Relaxed structures: Fm-3m CaTe(100) on Fm-3m SrSe(100)

1 cell of CaTe(100) on 1 of SrSe(100), with [01-1] along [011]; the film is strained by −1.7% and −1.7% in the plane and +0.8% along its normal. The learned potential PET-MAD placed the film on the substrate, for up to three pairs of terminations. DFT then relaxed up to 6 Å on each side of the interface, with the rest of the substrate held and the rest of the film rigid, and the same atoms of each slab alone.

The interface (6 Ca, 6 Se, 6 Sr and 6 Te atoms), relaxed in r2SCAN+rVV10:
24
Lattice="4.4203 0 0 0 4.4203 0 0 0 48" pbc="T T F"
Se 0.001 0.004 6.604
Sr 2.212 2.214 6.686
Sr 0.005 0.005 9.724
Se 2.211 2.214 9.749
Se 0 0 12.86
Sr 2.21 2.21 12.86
Sr 0 0 15.985
Se 2.21 2.21 15.985
Sr 2.21 2.197 19.106
Se 4.418 4.411 19.097
Sr 0.006 4.402 22.182
Se 2.213 2.193 22.256
Ca 2.219 2.19 25.294
Te 0.008 4.398 25.418
Te 2.218 2.184 28.538
Ca 0.009 4.395 28.58
Ca 2.218 2.182 31.742
Te 0.008 4.392 31.742
Te 2.218 2.182 34.947
Ca 0.008 4.392 34.947
Te 0.011 4.393 38.114
Ca 2.223 2.183 38.17
Ca 0.013 4.392 41.22
Te 2.222 2.182 41.395

The strained slab of Fm-3m CaTe(100) alone (6 Ca and 6 Te atoms), relaxed in r2SCAN+rVV10:
12
Lattice="4.4203 0 0 0 4.4203 0 0 0 30.24" pbc="T T F"
Te 0.009 4.39 7.07
Ca 2.22 2.18 7.247
Te 2.219 2.181 10.348
Ca 0.009 4.391 10.289
Ca 2.218 2.182 13.516
Te 0.008 4.392 13.516
Te 2.218 2.182 16.721
Ca 0.008 4.392 16.721
Ca 2.223 2.183 19.944
Te 0.011 4.393 19.888
Ca 0.013 4.392 22.995
Te 2.222 2.182 23.17
